Relaxed structures: Fm-3m CdF2(111) on Pc Ag2ZnSiS4(010)

4 cells of CdF2(111) on 1 of Ag2ZnSiS4(010), with [1-21] along [100]; the film is strained by +3.3% and −2.8% in the plane and +0.0% along its normal. The learned potential PET-MAD placed the film on the substrate, for up to three pairs of terminations. DFT then relaxed up to 6 Å on each side of the interface, with the rest of the substrate held and the rest of the film rigid, and the same atoms of each slab alone.

The interface (12 Ag, 24 Cd, 48 F, 24 S, 6 Si and 6 Zn atoms), relaxed in r2SCAN+rVV10:
120
Lattice="6.4021 0 0 -0.0649 7.8577 0 0 0 50.4" pbc="T T F"
S 3.693 6.219 6.849
S 4.041 1.838 7.173
Ag 5.93 5.83 7.728
S 1.083 0.064 7.776
Zn 6.156 1.883 7.914
Si 3.239 0.031 7.989
Ag 3.35 4.118 8.202
S 0.747 3.829 8.546
Ag -0.065 7.834 10.13
S 3.788 7.838 10.075
Si 0.008 3.986 10.552
S 4.279 4.074 10.621
Zn 3.191 5.993 11.327
Ag 3.086 1.981 11.386
S 0.851 5.757 11.377
S 0.596 2.172 11.522
S 3.778 6.128 13.598
Ag 6.261 5.905 13.732
S 4.054 1.79 13.755
Zn 6.378 2.027 13.771
S 1.091 0.139 14.523
Si 3.217 0.037 14.623
Ag 3.169 3.929 14.827
S 0.648 3.872 14.999
S 3.817 7.801 16.649
Ag 0 0 16.821
Si -0.017 3.966 17.025
S 4.26 4.068 17.124
Ag 3.092 1.976 17.915
S 0.821 5.719 17.893
Zn 3.145 5.955 17.877
S 0.61 2.199 18.049
S 3.768 6.082 20.138
S 4.083 1.799 20.286
Zn 0.013 2.077 20.317
Ag 6.249 5.928 20.258
S 1.127 0.155 20.98
Si 3.245 0.026 21.115
Ag 3.177 3.89 21.478
S 0.632 3.925 21.563
S 3.879 7.76 23.139
Ag -0.004 7.784 23.267
Si 0.006 3.922 23.622
S 4.272 4.024 23.826
Ag 2.93 1.961 23.999
Zn 3.075 5.92 24.209
S 0.545 2.105 24.523
S 0.807 5.722 24.46
F 3.261 6.182 26.161
F 6.14 0.046 26.54
F 3.058 2.043 26.552
F 6.1 4.048 26.701
Cd 0.841 2.061 27.171
Cd 0.733 6.009 27.21
Cd 4.055 3.995 27.306
Cd 4.103 0.136 27.357
F 1.978 4.195 27.931
F 1.949 0.002 27.985
F 5.144 2.033 28.113
F 4.971 6.002 28.124
F 0.987 2.091 29.474
F 4.093 3.99 29.627
F 0.853 5.982 29.565
F 4.119 0.114 29.658
Cd 1.983 0.099 30.333
Cd 1.957 4.034 30.325
Cd 5.198 2.064 30.373
Cd 5.136 5.982 30.376
F 6.276 0.12 31.121
F 3.018 2.062 31.144
F 6.239 4.008 31.128
F 2.986 5.984 31.129
F 2.063 0.088 32.666
F 5.248 2.053 32.666
F 2.031 4.017 32.666
F 5.216 5.982 32.666
Cd 6.317 0.09 33.444
Cd 3.1 2.054 33.444
Cd 6.285 4.019 33.444
Cd 3.068 5.983 33.444
F 4.17 0.092 34.222
F 0.952 2.057 34.222
F 4.137 4.021 34.222
F 0.92 5.985 34.222
F 6.331 0.088 35.771
F 3.114 2.053 35.771
F 6.299 4.017 35.771
F 3.082 5.982 35.771
Cd 4.183 0.09 36.549
Cd 0.966 2.054 36.549
Cd 4.151 4.019 36.549
Cd 0.933 5.983 36.549
F 2.036 0.092 37.327
F 5.22 2.057 37.327
F 2.003 4.021 37.327
F 5.188 5.985 37.327
F 4.247 0.08 38.859
F 1.029 2.044 38.859
F 4.214 4.008 38.859
F 0.997 5.973 38.859
Cd 2.105 0.079 39.644
Cd 5.29 2.043 39.644
Cd 2.073 4.008 39.644
Cd 5.258 5.972 39.644
F 6.363 0.078 40.404
F 3.146 2.043 40.404
F 6.33 4.007 40.404
F 3.113 5.972 40.404
F 2.165 0.075 41.949
F 5.35 2.04 41.949
F 2.133 4.004 41.949
F 5.318 5.969 41.949
Cd 0.031 0.075 42.739
Cd 3.216 2.04 42.739
Cd -0.002 4.004 42.739
Cd 3.183 5.969 42.739
F 4.323 0.067 43.514
F 1.106 2.031 43.514
F 4.29 3.996 43.514
F 1.073 5.96 43.514

The strained slab of Fm-3m CdF2(111) alone (24 Cd and 48 F atoms), relaxed in r2SCAN+rVV10:
72
Lattice="6.4021 0 0 -0.0649 7.8577 0 0 0 30.24" pbc="T T F"
F 6.172 0.119 6.613
F 2.954 2.081 6.611
F 6.138 4.048 6.612
F 2.921 6.013 6.611
Cd 4.061 0.11 7.394
Cd 0.844 2.075 7.394
Cd 4.027 4.039 7.394
Cd 0.811 6.003 7.393
F 1.921 0.111 8.163
F 5.107 2.077 8.163
F 1.888 4.04 8.165
F 5.074 6.004 8.164
F 4.128 0.103 9.711
F 0.91 2.067 9.711
F 4.096 4.032 9.711
F 0.878 5.995 9.709
Cd 1.987 0.102 10.482
Cd 5.171 2.067 10.482
Cd 1.955 4.031 10.483
Cd 5.139 5.995 10.483
F 6.248 0.102 11.254
F 3.031 2.066 11.255
F 6.216 4.03 11.254
F 2.999 5.995 11.254
F 2.055 0.092 12.793
F 5.24 2.057 12.793
F 2.023 4.021 12.793
F 5.207 5.985 12.793
Cd 6.309 0.093 13.571
Cd 3.092 2.058 13.571
Cd 6.277 4.022 13.571
Cd 3.059 5.987 13.571
F 4.161 0.096 14.348
F 0.944 2.06 14.348
F 4.129 4.024 14.348
F 0.912 5.989 14.348
F 6.323 0.092 15.898
F 3.106 2.057 15.898
F 6.291 4.021 15.898
F 3.073 5.985 15.898
Cd 4.175 0.093 16.676
Cd 0.958 2.058 16.676
Cd 4.143 4.022 16.676
Cd 0.925 5.987 16.676
F 2.027 0.096 17.454
F 5.212 2.06 17.454
F 1.995 4.024 17.454
F 5.18 5.989 17.454
F 4.238 0.083 18.986
F 1.021 2.048 18.986
F 4.206 4.012 18.986
F 0.989 5.976 18.986
Cd 2.097 0.083 19.77
Cd 5.282 2.047 19.77
Cd 2.065 4.011 19.77
Cd 5.249 5.976 19.77
F 6.355 0.082 20.531
F 3.137 2.046 20.531
F 6.322 4.011 20.531
F 3.105 5.975 20.531
F 2.157 0.079 22.075
F 5.342 2.043 22.075
F 2.125 4.008 22.075
F 5.309 5.972 22.075
Cd 0.023 0.079 22.866
Cd 3.207 2.043 22.866
Cd -0.01 4.008 22.866
Cd 3.175 5.972 22.866
F 4.315 0.07 23.641
F 1.097 2.035 23.641
F 4.282 3.999 23.641
F 1.065 5.964 23.641
